Relaxed surfaces of Sc3ZrO (R3m)

Miller indices refer to the conventional cell with roughly a = 3.2 Å, c = 32.1 Å. A slab's termination, or an adsorbate's site, needn't be the most stable one. Unless it was free, the lattice is the bulk crystal's, which may come from another functional.

A (0001) slab (1 O, 3 Sc and 1 Zr atoms), relaxed in r2SCAN with the first 2 atoms held:
5
Lattice="3.2259 0 0 -1.6129 2.7937 0 0 0 22.7104" pbc="T T F"
Sc 1.613 0.931 9.976
Zr 0 1.862 12.7
Sc 0 0 7.503
O 0 1.862 8.769
Sc 1.613 0.931 15.127

A (10-17) slab (6 O, 18 Sc and 6 Zr atoms), relaxed in r2SCAN with the first 10 atoms held:
30
Lattice="3.2259 0 0 -1.6129 12.3342 0 0 0 27.3945" pbc="T T F"
Sc 0 1.552 12.243
Sc 0 4.879 12.366
O 1.613 6.421 12.503
Sc 0 7.966 12.638
Zr 0 11.262 12.78
Sc 1.613 3.028 14.615
Sc 1.613 6.356 14.737
O 0 7.897 14.875
Sc 1.613 9.442 15.01
Zr 0 0.405 15.151
Sc 1.613 10.971 7.476
Sc 0 2.024 7.709
O 1.613 3.47 7.68
Sc 0 4.973 8.014
Zr 0 8.287 8.086
Sc 1.613 0.067 9.838
Sc 1.613 3.378 9.998
O 0 4.955 10.2
Sc 1.613 6.5 10.22
Zr 1.613 9.76 10.321
Sc 0 4.554 17.028
Sc 0 7.816 17.181
O 1.613 9.341 17.194
Sc 0 10.938 17.362
Zr 1.613 1.937 17.543
Sc 1.613 5.957 19.428
Sc 1.613 9.393 19.355
Sc 0 0.003 19.635
O 0 10.882 19.687
Zr 0 3.224 19.8

A (10-14) slab (6 O, 18 Sc and 6 Zr atoms), relaxed in r2SCAN with the first 13 atoms held:
30
Lattice="3.2259 0 0 0 11.1137 0 0 0 29.9509" pbc="T T F"
Sc 0 2.409 11.922
Zr 0 5.599 12.764
Sc 1.613 8.277 12.8
Sc 1.613 0.388 13.63
O 0 1.864 14.093
Sc 1.613 3.345 14.555
Zr 1.613 6.535 15.396
Sc 0 9.213 15.432
Sc 0 1.324 16.262
O 1.613 2.801 16.725
Sc 0 4.281 17.187
Zr 0 7.472 18.028
Sc 1.613 10.149 18.064
Sc 1.613 6.507 7.545
Zr 0 3.882 7.676
Sc 1.613 9.649 8.494
O 0 11.042 8.852
Sc 1.613 1.432 9.266
Zr 1.613 4.677 10.104
Sc 0 7.341 10.158
Sc 0 10.55 11.041
O 1.613 0.953 11.457
Sc 1.613 2.202 18.945
O 0 3.7 19.305
Sc 1.613 5.244 19.862
Zr 1.613 8.278 20.502
Sc 0 11.036 20.786
Sc 0 3.249 21.424
O 1.613 4.57 22.107
Sc 0 6.037 22.337

A (10-11) slab (6 O, 18 Sc and 6 Zr atoms), relaxed in r2SCAN with the first 12 atoms held:
30
Lattice="3.2259 0 0 -1.6129 10.5122 0 0 0 30.5494" pbc="T T F"
Sc 0 1.556 11.919
Sc 0 9.685 13.065
Zr 0 4.435 13.532
O 0 0.486 13.884
Sc 1.613 7.018 14.238
Sc 1.613 1.804 14.701
Sc 1.613 9.932 15.848
Zr 1.613 4.682 16.315
O 1.613 0.734 16.666
Sc 0 7.265 17.02
Sc 0 2.051 17.484
Sc 0 10.18 18.631
Sc 0 9.296 7.609
Zr 0 4.053 8.115
O 0 0.048 8.323
Sc 1.613 6.62 8.74
Sc 1.613 1.329 9.127
Sc 1.613 9.409 10.266
Zr 1.613 4.197 10.687
O 1.613 0.262 11.098
Sc 0 6.764 11.491
Zr 0 4.954 19.031
O 0 0.948 19.46
Sc 1.613 7.532 19.891
Sc 1.613 2.3 20.295
Sc 1.613 10.399 21.45
Zr 1.613 5.017 21.635
O 1.613 1.131 22.264
Sc 0 7.431 22.646
Sc 0 2.478 22.938

A (01-12) slab (6 O, 18 Sc and 6 Zr atoms), relaxed in r2SCAN with the first 14 atoms held:
30
Lattice="3.2259 0 0 0 10.6352 0 0 0 31.0199" pbc="T T F"
Zr 0 2.916 12.078
Sc 1.613 0.071 12.518
Sc 0 8.105 13.001
Sc 1.613 5.224 13.434
O 1.613 9.159 14.134
Zr 1.613 2.426 14.829
Sc 0 10.217 15.268
Sc 1.613 7.616 15.752
Sc 0 4.735 16.185
O 0 8.67 16.885
Zr 0 1.937 17.579
Sc 1.613 9.727 18.019
Sc 0 7.127 18.502
Sc 1.613 4.246 18.936
Sc 0 8.995 7.688
Sc 1.613 6.175 7.999
O 1.613 10.099 8.662
Zr 1.613 3.452 9.533
Sc 0 0.503 9.751
Sc 1.613 8.535 10.269
Sc 0 5.734 10.717
O 0 9.661 11.407
O 1.613 8.153 19.603
Zr 1.613 1.418 20.377
Sc 0 9.284 20.73
Sc 1.613 6.69 21.268
Sc 0 3.741 21.626
O 0 7.69 22.302
Zr 0 0.882 22.966
Sc 1.613 8.905 23.306

A (1 0 -1 10) slab (6 O, 18 Sc and 6 Zr atoms), relaxed in r2SCAN with the first 12 atoms held:
30
Lattice="3.2259 0 0 0 14.0128 0 0 0 27.0825" pbc="T T F"
Sc 0 13.481 11.232
Sc 0 10.18 11.675
Zr 1.613 7.685 12.648
Sc 1.613 4.412 13.066
O 0 2.867 13.194
Sc 1.613 1.324 13.32
Sc 1.613 12.037 13.763
Zr 0 9.542 14.735
Sc 0 6.269 15.154
O 1.613 4.723 15.282
Sc 0 3.181 15.407
Sc 0 13.893 15.85
Sc 0 6.324 7.525
Zr 1.613 3.943 8.592
O 0 13.152 8.941
Sc 1.613 0.697 9.001
Sc 1.613 11.738 9.193
Sc 1.613 8.345 9.533
Zr 0 5.83 10.494
Sc 0 2.537 10.96
O 1.613 1.019 11.172
Zr 1.613 11.441 16.831
Sc 1.613 8.124 17.22
O 0 6.524 17.324
Sc 1.613 5.033 17.494
Sc 1.613 1.709 17.963
Zr 0 13.094 18.823
Sc 0 9.907 19.228
Sc 0 6.948 19.438
O 1.613 8.492 19.522

A (01-15) slab (6 O, 18 Sc and 6 Zr atoms), relaxed in r2SCAN with the first 10 atoms held:
30
Lattice="3.2259 0 0 1.6129 11.4594 0 0 0 29.3873" pbc="T T F"
Sc 1.613 11.313 12.605
Sc 1.613 2.755 12.876
Sc 3.226 5.395 13.031
Zr 1.613 8.263 13.287
O 3.226 3.505 14.229
Sc 3.226 10.178 15.158
Sc 3.226 1.619 15.429
Sc 1.613 4.26 15.584
Zr 3.226 7.128 15.84
O 1.613 2.37 16.782
Sc 3.226 2.124 7.547
Sc 1.613 4.981 7.77
Sc 3.226 7.662 7.978
Zr 1.613 10.544 8.339
O 3.226 5.748 9.182
Sc 1.613 1.03 10.054
Sc 3.226 3.886 10.306
Sc 1.613 6.552 10.445
Zr 3.226 9.425 10.672
O 1.613 4.647 11.667
Sc 1.613 9.02 17.795
Sc 1.613 0.477 17.904
Sc 3.226 3.141 18.142
Zr 1.613 5.954 18.429
O 3.226 1.184 19.261
Sc 3.226 7.861 20.272
Sc 1.613 10.865 20.601
Sc 1.613 2.093 20.652
Zr 3.226 4.823 20.811
O 1.613 0.217 21.429

A (01-18) slab (6 O, 18 Sc and 6 Zr atoms), relaxed in r2SCAN with the first 10 atoms held:
30
Lattice="3.2259 0 0 0 12.8507 0 0 0 27.9814" pbc="T T F"
Sc 0 1.977 12.053
Sc 1.613 7.862 12.811
Zr 1.613 4.736 12.873
O 0 12.737 12.851
Sc 0 10.651 13.652
Sc 1.613 0.357 14.329
Zr 0 3.117 15.149
Sc 0 6.242 15.087
O 1.613 11.118 15.128
Sc 1.613 9.031 15.929
Sc 0 5.069 7.663
Sc 1.613 11.132 8.258
Zr 1.613 7.816 8.382
O 0 3.199 8.547
Sc 0 1.16 9.034
Sc 1.613 3.689 9.906
O 1.613 1.543 10.534
Sc 0 9.521 10.478
Zr 0 6.429 10.552
Sc 1.613 12.296 11.312
Sc 0 11.58 16.682
Sc 1.613 4.599 17.366
O 0 9.419 17.405
Zr 1.613 1.511 17.546
Sc 0 7.342 18.099
Sc 1.613 9.919 18.914
O 1.613 7.842 19.418
Zr 0 12.738 19.555
Sc 0 3.264 19.73
Sc 1.613 6.049 20.416
